Relaxed structures from a DFT study of the reaction Si-O + H2O → Si-OH + H-O of one molecule with one Si-O bond in amorphous CaMgSi2O6

They can include metastable forms, forms that only their symmetry keeps from distorting, and reference structures, such as a clean host or a free molecule. Many lattices were held, and may come from another functional. Learned potentials proposed many of the starting structures, and made any amorphous part.

A cell of the film with the gas or its products, at a minimum along the reaction's path (11 Ca, 2 H, 11 Mg, 67 O and 22 Si atoms), relaxed in r2SCAN+rVV10:
113
Lattice="10.9165 -0.1221 -0.0619 -0.1246 11.3665 -0.1936 -0.0607 -0.1931 11.0046" pbc="T T T"
O 2.036 9.815 -0.112
Mg 10.149 2.6 0.013
O 8.147 8.312 0.133
Mg 2.414 7.881 0.182
O 9.065 5.716 0.41
Ca 9.57 10.273 0.444
O 3.526 0.656 0.835
Ca 2.395 2.741 0.828
Si 7.27 1.08 0.963
O 8.847 1.386 0.957
Si 8.45 7.022 1.075
Si 2.367 10.841 1.087
O 4.442 3.71 1.168
Ca 5.978 8.657 1.164
O 4.087 7.065 1.397
O 6.82 11.037 1.533
Ca 0.258 5.776 1.553
O 10.681 3.417 1.835
O 1.063 0.14 1.852
O 6.417 2.086 1.941
O 1.65 7.551 1.926
O 7.142 6.854 1.969
O 9.756 7.404 2.076
Si 5.408 3.308 2.344
O 3.066 10.156 2.383
Si 2.985 6.877 2.588
Ca 4.955 0.179 2.807
O 9.642 9.955 2.76
O 6.337 4.476 2.998
O 2.578 5.394 3.046
O 1.977 2.236 3.115
Si 1.065 0.933 3.324
Si 10.188 3.001 3.323
Si 9.892 8.467 3.295
O 5.894 8.846 3.392
O 10.414 1.346 3.559
O 4.625 2.564 3.625
O 8.579 3.175 3.584
Ca 8.298 0.225 3.669
Mg 6.999 7.026 3.858
O 3.4 7.902 3.878
Mg 1.933 9.402 3.855
Mg 2.101 3.913 4.158
Si 7.405 4.131 4.201
O 0.318 8.301 4.208
O 8.641 8.078 4.318
Si 4.781 8.561 4.495
O 1.44 -0.019 4.573
O 0.087 3.854 4.58
O 6.194 0.744 4.698
O 7.91 5.497 4.864
Si 5.384 2.118 5.05
O 6.51 3.274 5.254
O 5.456 7.248 5.303
O 4.644 9.843 5.454
O 8.118 10.376 5.458
Si 8.628 8.878 5.77
O 1.029 6.534 5.916
O 1.948 9.188 5.861
O 2.489 4.248 6.042
Mg 6.288 10.866 6.035
Si 0.725 8.186 6.077
Ca 10.661 0.149 6.226
O 4.285 1.828 6.177
O 10.189 8.902 6.234
O 9.07 1.943 6.342
Mg 10.637 3.401 6.453
Ca 2.978 11.021 6.478
Si 2.134 5.657 6.745
Mg 8.216 6 6.805
Si 5.096 6.778 6.829
O 7.763 7.981 6.753
O 3.524 6.47 6.911
O 6.141 5.547 7.118
Mg 3.302 3.007 7.439
O 0.848 2.278 7.48
Si 8.296 2.679 7.546
O 8.994 4.18 7.559
O 6.699 2.982 7.746
O 9.431 10.769 7.834
O 5.373 7.949 7.919
O 0.849 8 7.86
O 1.234 -0.129 8.119
O 6.448 0.027 8.111
O 1.448 5.137 8.156
Si 6 4.346 8.319
O 3.422 9.763 8.433
H 9.866 10.092 8.416
O 9.328 6.687 8.495
H 9.561 0.208 8.577
O 4.443 4.143 8.588
Si 1.368 1.38 8.753
O 2.988 1.635 8.86
O 8.531 1.728 8.92
Si 10.64 7.511 8.945
Mg 1.48 9.648 8.944
Ca 7.493 8.67 9.018
Si 4.335 8.573 9.07
Si 7.436 0.501 9.291
O 6.804 4.97 9.56
Mg 8.814 5.043 9.566
O 10.406 8.978 9.58
Si 0.977 5.074 9.716
O 3.538 7.335 9.708
Ca 4.495 0.179 9.807
O 10.564 4.071 9.889
O 8.024 10.68 9.887
O 0.601 6.694 10.107
O 5.362 9.291 10.101
O 0.687 1.574 10.219
O 6.479 1.155 10.499
Ca 4.391 5.261 10.719
O 2.083 4.702 10.819

A cell of the film with the gas or its products, at a minimum along the reaction's path (11 Ca, 2 H, 11 Mg, 67 O and 22 Si atoms), relaxed in r2SCAN+rVV10:
113
Lattice="10.9165 -0.1221 -0.0619 -0.1246 11.3665 -0.1936 -0.0607 -0.1931 11.0046" pbc="T T T"
Mg 10.285 2.68 -0.005
O 2.077 9.797 0.007
Mg 2.357 7.863 0.136
O 7.924 8.16 0.122
O 9.039 5.667 0.444
Ca 9.319 10.014 0.551
O 8.973 1.462 0.738
Si 7.442 1.065 0.846
O 3.615 0.62 0.856
Ca 2.423 2.744 1.043
O 4.497 3.634 1.03
Si 8.374 6.95 1.111
Ca 5.83 8.447 1.104
Si 2.43 10.845 1.176
O 4.05 6.989 1.388
O 7.146 11.01 1.445
Ca 0.244 5.82 1.55
O 6.507 2.033 1.751
O 10.81 3.424 1.8
O 1.196 0.253 1.944
O 1.624 7.563 1.906
O 9.687 7.483 2.046
O 7.111 6.783 2.062
Si 5.475 3.215 2.187
O 3.104 10.176 2.496
Si 2.938 6.864 2.57
Ca 5.149 0.012 2.687
O 9.705 9.99 2.849
O 6.344 4.407 2.861
O 2.511 5.379 2.997
O 2.015 2.27 3.325
Si 10.223 3.037 3.263
Si 9.899 8.477 3.33
O 5.823 8.906 3.319
Si 1.102 0.959 3.441
O 4.712 2.411 3.425
O 8.606 3.215 3.428
O 10.44 1.403 3.545
Ca 8.406 0.278 3.743
Mg 6.998 7.069 3.922
O 3.363 7.864 3.867
Mg 1.889 9.407 3.929
Si 7.407 4.123 4.071
Mg 2.034 3.993 4.194
O 0.295 8.243 4.248
O 8.62 8.139 4.344
Si 4.726 8.587 4.443
O 0.04 3.969 4.521
O 6.278 0.677 4.583
O 1.342 -0.032 4.692
O 7.877 5.474 4.795
Si 5.43 2.045 4.879
O 6.527 3.227 5.106
O 5.448 7.308 5.279
O 4.576 9.856 5.409
O 8.14 10.395 5.646
Si 8.638 8.868 5.831
O 1.952 9.138 5.912
O 4.337 1.78 5.999
O 2.522 4.272 6.028
Mg 6.213 10.848 5.961
O 8.987 1.948 6.104
O 0.99 6.529 6.059
Si 0.724 8.189 6.231
Mg 10.571 3.415 6.339
O 10.193 8.969 6.302
Ca 10.52 0.142 6.368
Ca 2.921 10.999 6.551
Mg 8.238 5.924 6.749
O 7.786 7.889 6.742
Si 2.155 5.643 6.796
Si 5.087 6.838 6.813
O 3.527 6.491 6.909
O 6.129 5.598 7.1
Mg 3.465 2.985 7.261
O 0.744 2.301 7.374
Si 8.248 2.651 7.361
O 8.98 4.128 7.432
O 6.67 3.01 7.623
O 5.324 8.032 7.885
O 6.341 0.054 7.986
O 0.791 8.064 7.982
O 1.025 -0.078 8.145
O 1.55 5.066 8.205
Si 6.002 4.356 8.259
O 3.038 1.499 8.481
O 4.449 4.121 8.53
O 9.361 6.539 8.453
O 3.302 9.792 8.523
Si 1.408 1.463 8.596
O 8.544 1.637 8.64
Si 7.521 0.386 9.032
Si 10.625 7.366 9.026
Ca 7.483 8.461 8.984
Si 4.282 8.623 9.082
Mg 1.094 9.812 9.241
O 8.314 10.51 9.241
O 6.808 4.938 9.517
Mg 8.794 4.979 9.57
H 9.9 10.975 9.602
Si 1.008 4.959 9.731
O 3.593 7.324 9.739
Ca 4.527 0.192 9.762
O 10.53 4.044 9.825
O 10.278 8.629 9.889
O 0.99 1.871 10.135
O 0.656 6.555 10.129
O 5.357 9.325 10.09
O 10.67 10.968 10.233
O 6.665 0.898 10.371
H 0.322 0.62 10.478
Ca 4.318 5.207 10.65
O 2.074 4.581 10.863

A cell of the film with the gas or its products, at a minimum along the reaction's path (11 Ca, 2 H, 11 Mg, 67 O and 22 Si atoms), relaxed in r2SCAN+rVV10:
113
Lattice="10.9165 -0.1221 -0.0619 -0.1246 11.3665 -0.1936 -0.0607 -0.1931 11.0046" pbc="T T T"
Mg 10.245 2.534 0.04
O 2.241 4.954 -0.04
O 1.937 9.844 -0.033
Mg 2.389 7.933 0.248
O 8.218 7.959 0.22
Ca 9.38 9.973 0.396
O 8.939 5.365 0.635
O 3.549 0.64 0.832
Si 7.452 0.897 0.773
O 9.04 1.117 0.764
O 4.511 3.574 0.942
Ca 2.385 2.724 1.002
Ca 6.048 8.619 1.104
Si 2.353 10.871 1.137
Si 8.387 6.727 1.25
O 4.075 7.113 1.397
O 7.013 10.902 1.439
O 6.542 1.971 1.582
Ca 0.272 5.664 1.581
O 10.8 3.281 1.828
O 1.118 0.248 1.949
O 1.618 7.481 1.988
Si 5.517 3.139 2.072
O 7.014 6.768 2.056
O 9.682 7.109 2.278
O 3.034 10.157 2.431
Si 3.001 6.87 2.604
Ca 5.065 0.01 2.7
O 6.413 4.314 2.718
O 9.684 9.758 2.696
O 2.722 5.366 3.091
O 2.043 2.223 3.336
Si 10.237 2.972 3.319
O 5.85 8.959 3.332
O 4.761 2.384 3.352
Si 9.89 8.316 3.353
Si 1.104 0.927 3.466
O 8.632 3.181 3.504
Ca 8.405 0.094 3.643
O 10.435 1.34 3.651
Mg 6.934 7.15 3.892
O 3.393 7.911 3.88
Mg 1.882 9.39 3.915
Si 7.399 4.13 4.003
Mg 2.131 3.951 4.206
O 0.292 8.22 4.321
O 8.622 8.079 4.403
Si 4.726 8.682 4.441
O 6.31 0.723 4.539
O 0.128 3.944 4.489
O 7.794 5.536 4.644
O 1.393 -0.073 4.695
Si 5.464 2.086 4.84
O 6.488 3.32 5.089
O 5.466 7.453 5.325
O 4.538 9.995 5.332
O 8.099 10.335 5.567
Si 8.634 8.85 5.867
O 1.972 9.099 5.913
Mg 6.236 10.924 5.928
O 4.371 1.873 5.986
O 0.967 6.481 6.028
O 2.311 4.204 6.167
Si 0.704 8.174 6.168
O 8.684 1.739 6.346
O 10.187 8.968 6.336
Mg 0.087 3.842 6.449
Ca 10.291 0.217 6.534
Mg 8.246 5.938 6.522
Ca 2.83 11.05 6.472
Si 2.136 5.686 6.848
O 3.55 6.436 6.809
Si 5.082 6.898 6.811
O 7.821 7.856 6.803
O 9.155 4.28 6.932
O 6.144 5.67 7.052
Mg 3.549 3.018 7.349
Si 8.371 2.9 7.362
O 0.471 2.343 7.633
O 6.818 3.211 7.75
O 6.161 11.143 7.817
O 0.835 7.977 7.923
O 5.268 8.003 7.98
O 0.987 -0.091 8.185
Si 6.056 4.528 8.3
O 1.552 5.191 8.293
O 9.012 0.045 8.5
O 2.933 1.565 8.498
O 3.274 9.804 8.454
O 4.522 4.208 8.585
O 9.406 6.53 8.632
Si 1.302 1.431 8.72
H 9.438 10.71 8.713
H 9.948 2.67 8.757
Si 7.34 11.096 8.898
O 8.979 2.745 8.956
Si 10.651 7.479 9.032
Mg 1.335 9.716 9.03
Ca 7.428 7.758 9.078
Si 4.172 8.616 9.121
O 6.85 5.275 9.493
O 10.398 8.944 9.631
Mg 8.872 4.865 9.718
O 3.412 7.313 9.682
O 7.695 9.802 9.734
Ca 4.517 0.199 9.759
Si 1.1 5.151 9.852
O 10.712 4.152 10.074
O 6.827 0.789 10.233
O 0.652 6.74 10.229
O 0.889 1.693 10.265
O 5.038 9.33 10.275
Ca 4.375 5.303 10.758

A cell of the film after the reaction (11 Ca, 2 H, 11 Mg, 67 O and 22 Si atoms), relaxed in r2SCAN+rVV10:
113
Lattice="10.9165 -0.1221 -0.0619 -0.1246 11.3665 -0.1936 -0.0607 -0.1931 11.0046" pbc="T T T"
Mg 10.242 2.61 -0.096
O 2.221 4.908 -0.09
O 2.118 9.837 -0.035
Mg 2.388 7.896 0.203
O 8.127 8.017 0.259
Ca 9.377 9.99 0.425
O 8.931 5.436 0.57
O 9.067 1.148 0.719
Si 7.483 0.929 0.763
O 3.625 0.635 0.879
Ca 2.404 2.726 0.987
O 4.516 3.606 0.983
Ca 5.97 8.534 1.139
Si 8.367 6.76 1.246
Si 2.426 10.858 1.164
O 4.044 7.071 1.376
O 7.019 10.932 1.403
O 6.576 2.026 1.536
Ca 0.255 5.684 1.522
O 10.733 3.314 1.804
O 1.156 0.202 1.934
O 1.594 7.523 1.947
Si 5.526 3.145 2.099
O 7.018 6.735 2.098
O 9.67 7.134 2.266
O 3.078 10.164 2.483
Si 2.947 6.862 2.572
Ca 5.103 -0.003 2.721
O 9.666 9.773 2.712
O 6.397 4.311 2.803
O 2.591 5.363 3.024
O 2.004 2.234 3.298
Si 10.192 2.949 3.288
O 5.844 8.987 3.327
Si 1.094 0.919 3.436
O 4.786 2.331 3.354
Si 9.888 8.326 3.355
O 8.578 3.084 3.522
Ca 8.394 0.069 3.614
O 10.415 1.31 3.591
Mg 6.986 7.058 3.942
O 3.373 7.879 3.857
Mg 1.881 9.396 3.928
Si 7.393 4.069 4.071
Mg 2.026 3.964 4.179
O 0.289 8.245 4.315
O 8.619 8.083 4.411
Si 4.718 8.634 4.412
O 0.036 3.895 4.518
O 6.311 0.693 4.594
O 1.367 -0.059 4.69
O 7.866 5.447 4.739
Si 5.428 2.044 4.876
O 6.467 3.262 5.138
O 5.463 7.376 5.254
O 4.529 9.909 5.36
O 8.13 10.376 5.569
Si 8.631 8.87 5.87
O 1.952 9.13 5.924
Mg 6.214 10.815 5.913
O 4.3 1.817 5.984
O 0.927 6.518 6.035
O 2.351 4.235 6.068
Si 0.698 8.193 6.199
O 10.179 8.989 6.342
Mg 10.774 3.47 6.408
Ca 10.427 0.186 6.482
O 9.138 2.078 6.519
Ca 2.879 11.042 6.492
Mg 8.239 5.97 6.628
Si 5.048 6.833 6.743
Si 2.102 5.665 6.783
O 3.501 6.46 6.756
O 7.781 7.893 6.792
O 6.099 5.597 6.983
Mg 3.342 2.949 7.33
O 9.15 4.427 7.412
O 0.918 2.326 7.492
Si 8.43 2.976 7.623
O 6.81 3.136 7.714
O 6.207 11.12 7.792
O 0.814 8.029 7.949
O 5.262 7.952 7.889
O 0.98 -0.109 8.236
Si 5.997 4.462 8.235
O 1.59 5.185 8.253
O 9.012 0.208 8.414
O 4.469 4.121 8.515
O 3.326 9.77 8.456
O 3.066 1.417 8.607
Si 1.42 1.396 8.739
O 9.344 6.715 8.708
H 9.554 11.072 8.728
Si 7.402 11.11 8.846
Si 10.664 7.545 9.094
Ca 7.326 7.841 9.11
Si 4.215 8.551 9.068
Mg 1.402 9.718 9.071
O 8.667 2.746 9.317
O 6.776 5.243 9.425
Mg 8.868 4.966 9.645
H 7.882 2.259 9.654
O 3.439 7.274 9.657
O 7.853 9.857 9.673
Ca 4.568 0.123 9.79
Si 1.096 5.13 9.79
O 10.548 8.971 9.802
O 10.679 4.171 9.97
O 6.889 0.828 10.188
O 0.926 1.729 10.242
O 0.674 6.716 10.209
O 5.207 9.199 10.168
Ca 4.355 5.258 10.689

A cell of the film after the gas was taken out (11 Ca, 11 Mg, 66 O and 22 Si atoms), relaxed in r2SCAN+rVV10:
110
Lattice="10.9165 -0.1221 -0.0619 -0.1246 11.3665 -0.1936 -0.0607 -0.1931 11.0046" pbc="T T T"
Mg 10.297 2.581 0.015
O 2.119 9.866 -0.016
Mg 2.37 7.919 0.21
O 8.098 8.319 0.179
Ca 9.502 10.259 0.348
O 9.017 5.733 0.438
O 8.997 1.285 0.744
O 3.631 0.669 0.897
Si 7.415 1.063 0.88
Ca 2.42 2.75 1.027
O 4.5 3.686 1.069
Si 8.414 7.033 1.128
Ca 5.918 8.607 1.15
Si 2.425 10.898 1.179
O 4.045 7.084 1.404
Ca 0.218 5.799 1.541
O 6.997 11.05 1.506
O 6.601 2.174 1.727
O 10.759 3.421 1.819
O 1.147 0.247 1.928
O 1.604 7.553 1.95
O 7.099 6.884 2.022
Si 5.505 3.279 2.209
O 9.704 7.377 2.159
O 3.072 10.21 2.503
Si 2.947 6.892 2.601
O 9.694 9.96 2.719
Ca 5.08 0.077 2.785
O 6.336 4.483 2.917
O 2.585 5.396 3.053
O 2.003 2.258 3.31
Si 10.2 3.04 3.296
Si 9.889 8.495 3.324
Si 1.064 0.96 3.442
O 4.762 2.44 3.446
O 5.827 8.954 3.375
O 10.401 1.398 3.533
O 8.592 3.256 3.471
Ca 8.405 0.2 3.738
Mg 6.988 7.106 3.905
O 3.35 7.917 3.889
Mg 1.877 9.448 3.949
Si 7.409 4.175 4.117
Mg 2.039 3.983 4.204
O 8.598 8.213 4.348
O 0.27 8.316 4.296
Si 4.713 8.623 4.477
O 6.295 0.728 4.644
O 0.049 3.938 4.555
O 1.328 -0.018 4.697
O 7.887 5.535 4.819
Si 5.448 2.1 4.93
O 6.526 3.293 5.165
O 5.423 7.324 5.287
O 4.55 9.903 5.433
O 8.134 10.416 5.701
Si 8.62 8.878 5.859
O 1.937 9.162 5.941
O 4.327 1.842 6.032
O 0.972 6.531 6.002
Mg 6.2 10.876 5.999
O 2.415 4.223 6.087
O 8.999 2.019 6.153
Si 0.7 8.194 6.194
Mg 10.633 3.399 6.403
O 10.165 8.95 6.362
Ca 2.857 11.07 6.517
Ca 10.348 0.151 6.667
Si 2.095 5.643 6.798
Mg 8.217 5.952 6.778
Si 5.055 6.809 6.8
O 7.75 7.898 6.75
O 3.497 6.446 6.887
O 6.099 5.573 7.075
Mg 3.415 2.981 7.347
Si 8.268 2.698 7.423
O 8.997 4.185 7.511
O 0.65 2.231 7.552
O 6.69 3.034 7.695
O 5.305 7.977 7.897
O 6.344 0.063 8.023
O 0.827 7.998 7.952
O 1.462 5.108 8.212
O 0.987 -0.151 8.289
Si 5.99 4.384 8.287
O 3.355 9.797 8.485
O 2.98 1.481 8.562
O 4.443 4.128 8.576
O 9.323 6.7 8.574
O 8.565 1.624 8.659
Si 1.346 1.382 8.766
Ca 7.46 8.448 9.017
Si 7.539 0.373 9.064
Si 10.66 7.471 9.068
Si 4.29 8.603 9.077
Mg 1.401 9.671 9.088
O 8.316 10.488 9.263
O 6.8 5.035 9.509
Mg 8.805 5.03 9.59
O 3.507 7.36 9.729
Ca 4.538 0.199 9.781
Si 0.977 4.995 9.759
O 10.528 4.039 9.9
O 10.554 8.845 9.862
O 5.371 9.289 10.083
O 0.619 6.594 10.176
O 0.927 1.692 10.299
O 6.672 0.906 10.391
Ca 4.317 5.266 10.695
O 2.078 4.607 10.856

A cell of the film with the gas or its products, at a minimum along the reaction's path (11 Ca, 2 H, 11 Mg, 67 O and 22 Si atoms), relaxed in r2SCAN+rVV10:
113
Lattice="11.6196 -0.3585 -0.2594 -0.3562 11.3331 -0.1725 -0.2551 -0.1723 10.9692" pbc="T T T"
Mg 8.325 2.039 -0.184
O 10.689 8.909 -0.197
Si 3.206 5.158 -0.064
O 8.601 7.105 -0.12
Mg 3.994 7.86 -0.063
O 11.087 6.386 0.095
Si 7.601 10.519 0.192
Ca 4.358 0.298 0.332
O 2.307 6.411 0.356
Si 10.073 7.598 0.512
O 2.712 9.332 0.569
Ca 10.51 10.969 0.623
O 6.534 -0.192 0.734
Si 1.664 2.636 0.808
O 4.426 5.091 0.989
O 2.522 1.435 1.397
O 8.976 4.646 1.424
O 8.396 10.162 1.557
Mg 0.83 6.293 1.655
O 8.089 2.157 1.83
O 1.006 3.745 1.835
O 9.816 7.601 2.118
O 4.111 7.966 2.115
Si 2.663 8.848 2.131
O 6.473 4.077 2.195
Si 8.069 3.706 2.368
Si 5.002 4.599 2.398
Mg 6.955 0.679 2.467
O 1.448 7.887 2.582
O 5.041 0.982 2.651
Mg 8.26 8.646 2.695
O 6.659 7.701 2.814
Mg 2.184 0.427 3.036
O 0.237 0.475 3.023
O 4.034 3.465 3.017
Mg 9.542 5.793 3.019
Si 5.186 7.409 3.234
O 2.74 10.076 3.176
Si 0.306 3.998 3.293
O -0.155 5.545 3.252
O 10.876 2.481 3.376
O 4.931 5.804 3.511
Si 4.531 2.073 3.718
Si 11.106 0.941 3.948
O 8.504 4.191 3.859
O 7.01 -0.251 4.194
O 9.601 0.399 4.184
O 3.227 1.364 4.42
O 1.492 3.927 4.417
Ca 0.511 7.77 4.64
O 4.647 8.11 4.628
O 8.531 9.287 4.563
Ca 4.399 10.666 4.629
O 5.635 2.418 4.844
O 9.78 6.876 4.793
Si 8.078 10.892 4.76
O 0.406 1.306 5.527
Si 9.571 8.329 5.468
O 10.968 9.083 5.578
Mg 2.145 2.136 5.816
Ca 5.575 4.541 5.807
Si 1.459 4.821 5.796
O 1.837 6.369 5.797
Ca 8.985 4.64 6.004
O 7.235 6.133 6.095
Mg 6.71 1.444 6.238
Si 4.643 7.892 6.256
O 8.232 0.067 6.432
O -0.059 4.615 6.427
O 3.395 8.891 6.641
O 2.531 3.969 6.66
O 6.098 8.522 6.687
O 5.073 0.412 6.89
O 7.432 3.17 6.929
O 4.506 6.439 6.932
O 8.729 8.275 6.909
Si 7.302 7.432 6.996
Ca 0.176 11.162 7.123
O 2.569 1.024 7.414
Mg 2.72 6.179 7.824
H 5.778 10.737 7.777
O 5.185 3.76 7.92
Si 3.984 0.525 8.107
Si -0.174 4.831 8.094
O 9.947 4.937 8.064
Si 2.682 9.117 8.141
O 1.105 9.331 8.124
Ca 8.467 10.535 8.255
Si 6.697 3.294 8.411
O 10.72 0.493 8.485
O 7.11 7.031 8.55
Ca 3.047 3.116 8.646
O 0.936 5.883 8.567
O 6.271 10.864 8.605
O 0.199 3.329 8.723
O 3.453 10.409 8.726
H 6.611 0.548 8.953
Mg 5.451 5.573 8.977
O 3.003 7.813 9.032
O 6.909 1.932 9.234
Si 10.916 1.864 9.309
O 4.181 1.431 9.425
O 7.083 4.522 9.395
O 3.565 5.217 9.441
Ca 0.668 7.813 9.908
O 9.669 2.605 9.97
Si 7.029 7.522 10.105
O 7.287 9.099 10.117
Ca 9.144 4.792 10.179
O 5.559 7.047 10.504
O 8.725 0.036 10.586
O 2.264 3.494 10.827
O 0.25 1.756 10.877

A cell of the film with the gas or its products, at a minimum along the reaction's path (11 Ca, 2 H, 11 Mg, 67 O and 22 Si atoms), relaxed in r2SCAN+rVV10:
113
Lattice="11.6196 -0.3585 -0.2594 -0.3562 11.3331 -0.1725 -0.2551 -0.1723 10.9692" pbc="T T T"
O 8.575 7.242 -0.24
Mg 8.135 1.908 -0.052
O 2.577 3.562 -0.107
Si 3.186 5.086 -0.077
O 10.742 8.92 -0.088
O 0.472 1.969 0.042
Mg 3.993 7.743 -0.029
O 11.021 6.373 0.1
Si 7.523 10.563 0.221
O 2.268 6.324 0.342
Ca 4.399 0.309 0.362
Si 10.033 7.607 0.508
O 6.664 0.266 0.604
O 2.691 9.255 0.562
Ca 10.49 10.973 0.64
Si 1.712 2.598 0.891
O 4.41 5.049 0.97
O 2.552 1.357 1.417
O 8.933 4.685 1.44
Mg 0.786 6.247 1.634
O 8.208 10.218 1.638
O 8.192 2.159 1.935
O 1.089 3.737 1.9
O 6.459 3.975 2.139
O 9.692 7.592 2.095
O 4.071 7.851 2.073
Si 2.642 8.771 2.123
Si 8.071 3.717 2.398
Si 4.99 4.505 2.352
Mg 7.024 0.691 2.515
O 1.414 7.833 2.58
O 5.069 0.866 2.674
Mg 8.177 8.642 2.727
O 4.008 3.35 2.913
O 6.576 7.71 2.932
Mg 2.211 0.334 3.042
O 0.289 0.462 3.008
Mg 9.532 5.805 3.03
Si 5.102 7.309 3.237
O 2.773 9.993 3.169
Si 0.327 3.981 3.329
O -0.169 5.514 3.257
O 10.902 2.455 3.392
O 4.934 5.687 3.489
Si 4.522 1.999 3.678
Si 11.148 0.906 3.938
O 8.457 4.235 3.884
O 9.643 0.338 4.071
O 7.025 -0.282 4.214
O 3.246 1.29 4.42
O 1.48 3.899 4.473
O 4.396 7.945 4.58
O 8.586 9.282 4.581
Ca 4.432 10.556 4.641
Ca 0.543 7.688 4.683
Si 8.135 10.884 4.718
O 5.626 2.438 4.768
O 9.804 6.842 4.768
O 0.422 1.235 5.537
Si 9.595 8.278 5.492
O 11.021 8.986 5.632
Ca 5.572 4.519 5.787
Mg 2.182 2.022 5.851
Si 1.443 4.734 5.881
O 1.847 6.276 5.861
Ca 8.988 4.653 6.034
Mg 6.717 1.452 6.056
O 7.203 6.023 6.241
Si 4.569 7.786 6.202
O 8.322 0.24 6.305
O 6.061 8.407 6.4
O -0.068 4.576 6.543
O 2.488 3.835 6.716
O 3.381 8.832 6.663
O 5.255 0.348 6.906
O 7.48 3.079 6.904
O 4.462 6.364 6.948
O 8.731 8.14 6.874
Si 7.267 7.434 6.98
Ca 0.175 11.092 7.174
O 2.714 0.885 7.403
H 6.056 10.587 7.509
O 5.188 3.662 7.873
Mg 2.674 6.197 7.867
Si 4.151 0.459 8.113
O 9.891 4.973 8.109
Si -0.203 4.962 8.182
Si 2.8 9.112 8.211
O 6.711 10.272 8.168
O 1.248 9.451 8.29
Ca 8.659 0.574 8.405
O 10.925 0.727 8.435
Si 6.712 3.248 8.368
O 6.898 7.243 8.549
O 0.856 6.097 8.55
Ca 3.09 3.016 8.664
O 3.75 10.32 8.734
Mg 5.402 5.532 8.899
H 6.212 9.838 8.873
O 0.234 3.581 9.012
O 3.082 7.782 9.071
O 6.984 1.9 9.197
O 7.073 4.543 9.277
O 4.262 1.367 9.441
Si 10.996 1.988 9.422
O 3.503 5.133 9.406
O 9.564 2.479 9.964
Ca 0.684 7.918 9.995
Ca 9.066 4.764 10.197
Si 6.871 7.513 10.15
O 6.645 9.082 10.467
O 8.752 -0.113 10.555
O 5.511 6.784 10.556

A cell of the film with the gas or its products, at a minimum along the reaction's path (11 Ca, 2 H, 11 Mg, 67 O and 22 Si atoms), relaxed in r2SCAN+rVV10:
113
Lattice="11.6196 -0.3585 -0.2594 -0.3562 11.3331 -0.1725 -0.2551 -0.1723 10.9692" pbc="T T T"
O 2.519 3.559 -0.081
Si 3.178 5.045 -0.066
Mg 4.014 7.715 0.018
O 10.808 8.962 -0.025
Si 7.582 10.607 0.008
Mg 8.622 2.34 0.085
O 10.979 6.44 0.122
O 2.245 6.27 0.372
Si 9.966 7.688 0.483
Ca 4.28 0.105 0.556
O 2.639 9.173 0.554
O 6.522 -0.166 0.681
Ca 10.821 -0.328 0.825
Si 1.675 2.501 0.835
O 4.461 5.072 0.93
O 8.987 4.253 1.083
O 8.401 10.011 1.271
O 2.427 1.232 1.421
Mg 0.741 6.265 1.621
O 0.946 3.527 1.87
O 6.556 3.914 2.001
O 9.448 7.531 2.019
O 8.279 2.027 2.062
O 3.954 7.747 2.107
Si 2.552 8.725 2.116
Si 8.145 3.631 2.311
Si 5.092 4.439 2.258
Mg 7.013 0.655 2.384
O 1.315 7.835 2.625
Mg 8.039 8.78 2.695
O 5.124 0.773 2.799
O 4.149 3.283 2.838
Mg 9.632 5.85 3.021
Mg 2.116 0.314 3.122
O 0.174 0.444 3.111
O 6.314 8.078 3.131
O 2.763 9.989 3.086
O -0.173 5.451 3.161
Si 0.385 3.951 3.334
Si 4.992 7.243 3.28
O 5.108 5.624 3.405
Si 4.526 1.951 3.729
O 11.002 2.486 3.659
O 8.559 4.336 3.695
O 7.005 10.832 3.695
Ca 4.869 10.12 4.04
Si 11.226 0.917 4.123
O 3.13 1.42 4.316
O 1.677 4.047 4.315
O 9.751 0.449 4.547
O 8.779 9.245 4.522
O 4.16 7.693 4.625
O 9.958 6.781 4.744
Ca 0.719 7.674 4.841
Si 8.192 10.797 4.778
O 5.568 2.423 4.888
Si 9.668 8.192 5.474
O 0.623 1.157 5.628
Ca 5.214 4.508 5.819
Si 1.666 4.675 5.813
O 11.081 8.874 5.788
Mg 2.358 1.915 5.947
O 2.03 6.222 5.923
Ca 8.879 4.514 5.953
O 4.922 -0.233 6.105
O 7.078 5.91 6.06
Mg 6.49 1.258 6.188
Si 4.448 7.742 6.236
O 5.965 8.368 6.274
O 7.991 -0.092 6.374
O 0.149 4.495 6.422
O 2.743 3.757 6.611
O 8.647 8.008 6.735
O 3.186 8.66 6.735
Si 7.166 7.335 6.787
O 7.625 2.785 7.121
O 4.475 6.365 7.081
Ca 0.16 11.029 7.223
O 2.991 0.929 7.522
Si 4.391 0.089 7.579
O 5.297 3.684 7.931
O 9.976 4.834 7.883
Si -0.096 4.877 8.027
Mg 2.675 6.209 7.953
O 5.757 0.869 8.056
O 10.801 0.716 8.268
Ca 8.524 0.827 8.349
Si 2.778 9.093 8.289
O 6.826 7.198 8.364
Si 6.819 3.362 8.452
O 0.838 6.074 8.535
O 1.261 9.532 8.458
O 3.836 10.296 8.6
Ca 3.325 2.88 8.748
O 0.412 3.477 8.8
Mg 5.437 5.657 8.881
H 5.954 1.267 8.955
O 7.21 4.773 9.104
Si 11.086 1.968 9.23
O 3.043 7.778 9.169
O 3.539 5.114 9.432
O 6.983 2.241 9.642
O 9.727 2.639 9.734
O 7.074 9.349 9.787
Si 6.966 7.741 9.885
Ca 9.195 4.92 9.999
Ca 0.68 7.917 10.045
O 4.358 1.731 10.345
H 5.285 2.01 10.451
O 5.618 7.143 10.525
O 8.372 7.184 10.506
O 8.7 0.235 10.573
O 0.262 1.71 10.817
